Relaxed surfaces of NdNiRuP2 (P4/nmm)

Miller indices refer to the conventional cell with roughly a = 4.1 Å, c = 9.0 Å. A slab's termination, or an adsorbate's site, needn't be the most stable one. Unless it was free, the lattice is the bulk crystal's, which may come from another functional.

A (001) slab (2 Nd, 2 Ni, 4 P and 2 Ru atoms), relaxed in RPBE with the first 6 atoms held:
10
Lattice="4.1422 0 0 0 4.1422 0 0 0 23.7112" pbc="T T F"
Ni 1.036 1.036 6.651
P 3.107 1.036 7.487
P 1.036 3.107 7.487
Ni 3.107 3.107 8.601
Nd 1.036 1.036 9.766
P 3.107 3.107 11.014
Ru 3.107 1.036 12.304
Ru 1.036 3.107 12.304
P 1.036 1.036 13.507
Nd 3.107 3.107 14.549

A (001) slab (2 Nd, 2 Ni, 4 P and 2 Ru atoms), relaxed in RPBE with the first 5 atoms held:
10
Lattice="4.1422 0 0 0 4.1422 0 0 0 23.7112" pbc="T T F"
Nd 3.107 3.107 6.702
P 1.036 1.036 7.757
Ru 3.107 1.036 8.978
Ru 1.036 3.107 8.978
P 3.107 3.107 10.197
Nd 1.036 1.036 11.449
Ni 3.107 3.107 12.612
P 3.107 1.036 13.727
P 1.036 3.107 13.727
Ni 1.036 1.036 14.562

A (001) slab with C added as an adsorbate (1 C, 4 Nd, 4 Ni, 8 P and 4 Ru atoms), relaxed in RPBE with the first 12 atoms held:
21
Lattice="4.1422 4.1422 0 -4.1422 4.1422 0 0 0 23.7112" pbc="T T F"
Ni 1.036 1.036 6.651
Ni 1.036 5.178 6.651
P -1.036 1.036 7.487
P -3.107 3.107 7.487
P 1.036 3.107 7.487
P -1.036 5.178 7.487
Ni -1.036 3.107 8.601
Ni 3.107 3.107 8.601
Nd 1.036 1.036 9.766
Nd 1.036 5.178 9.766
P -1.036 3.107 11.014
P 3.107 3.107 11.014
Ru 1.036 3.079 12.216
Ru -1.024 1.032 12.251
Ru -1.047 5.174 12.251
Ru 1.036 7.24 12.289
P 1.036 5.171 13.433
P -3.107 5.169 13.476
Nd -0.936 3.198 14.694
Nd 3.007 3.198 14.694
C 1.036 4.84 15.17

A (001) slab with C added as an adsorbate (1 C, 4 Nd, 4 Ni, 8 P and 4 Ru atoms), relaxed in RPBE with the first 12 atoms held:
21
Lattice="4.1422 4.1422 0 -4.1422 4.1422 0 0 0 23.7112" pbc="T T F"
Ni 1.036 1.036 6.651
Ni 1.036 5.178 6.651
P -1.036 1.036 7.487
P -3.107 3.107 7.487
P 1.036 3.107 7.487
P -1.036 5.178 7.487
Ni -1.036 3.107 8.601
Ni 3.107 3.107 8.601
Nd 1.036 1.036 9.766
Nd 1.036 5.178 9.766
P -1.036 3.107 11.014
P 3.107 3.107 11.014
Ru 1.036 3.118 12.248
Ru -1.025 5.178 12.248
Ru 3.096 5.178 12.248
Ru 1.036 7.238 12.248
P 1.036 1.036 13.436
P 1.036 5.178 13.471
Nd -1.036 3.107 14.685
Nd 3.107 3.107 14.685
C 1.036 1.036 15.192

A (001) slab with C added as an adsorbate (1 C, 4 Nd, 4 Ni, 8 P and 4 Ru atoms), relaxed in RPBE with the first 12 atoms held:
21
Lattice="4.1422 4.1422 0 -4.1422 4.1422 0 0 0 23.7112" pbc="T T F"
Ni 1.036 1.036 6.651
Ni 1.036 5.178 6.651
P -1.036 1.036 7.487
P -3.107 3.107 7.487
P 1.036 3.107 7.487
P -1.036 5.178 7.487
Ni -1.036 3.107 8.601
Ni 3.107 3.107 8.601
Nd 1.036 1.036 9.766
Nd 1.036 5.178 9.766
P -1.036 3.107 11.014
P 3.107 3.107 11.014
Ru 3.087 5.175 12.233
Ru 1.033 7.229 12.233
Ru 1.034 3.109 12.268
Ru -1.033 5.176 12.268
P 1.039 1.039 13.439
P 1.033 5.175 13.473
Nd -1.051 3.091 14.681
Nd 3.198 3.198 14.698
C 0.888 0.888 15.186

A (001) slab with O added as an adsorbate (4 Nd, 4 Ni, 1 O, 8 P and 4 Ru atoms), relaxed in RPBE with the first 12 atoms held:
21
Lattice="4.1422 4.1422 0 -4.1422 4.1422 0 0 0 23.7112" pbc="T T F"
Ni 1.036 1.036 6.651
Ni 1.036 5.178 6.651
P -1.036 1.036 7.487
P -3.107 3.107 7.487
P 1.036 3.107 7.487
P -1.036 5.178 7.487
Ni -1.036 3.107 8.601
Ni 3.107 3.107 8.601
Nd 1.036 1.036 9.766
Nd 1.036 5.178 9.766
P -1.036 3.107 11.014
P 3.107 3.107 11.014
Ru -1.036 5.177 12.237
Ru -1.036 1.035 12.291
Ru -3.107 3.106 12.287
Ru 1.036 3.106 12.287
P -3.048 5.178 13.433
P 0.977 5.178 13.433
Nd -1.036 2.808 14.777
Nd 3.107 3.404 14.777
O -1.036 1.035 16.05

A (001) slab (4 Nd, 4 Ni, 8 P and 4 Ru atoms), relaxed in RPBE with the first 12 atoms held:
20
Lattice="4.1422 4.1422 0 -4.1422 4.1422 0 0 0 23.7112" pbc="T T F"
Ni 1.036 1.036 6.651
Ni 1.036 5.178 6.651
P -1.036 1.036 7.487
P -3.107 3.107 7.487
P 1.036 3.107 7.487
P -1.036 5.178 7.487
Ni -1.036 3.107 8.601
Ni 3.107 3.107 8.601
Nd 1.036 1.036 9.766
Nd 1.036 5.178 9.766
P -1.036 3.107 11.014
P 3.107 3.107 11.014
Ru -1.036 1.036 12.304
Ru -3.107 3.107 12.305
Ru 1.036 3.107 12.305
Ru -1.036 5.178 12.305
P 1.036 1.036 13.504
P 1.036 5.178 13.504
Nd -1.036 3.107 14.551
Nd 3.107 3.107 14.551
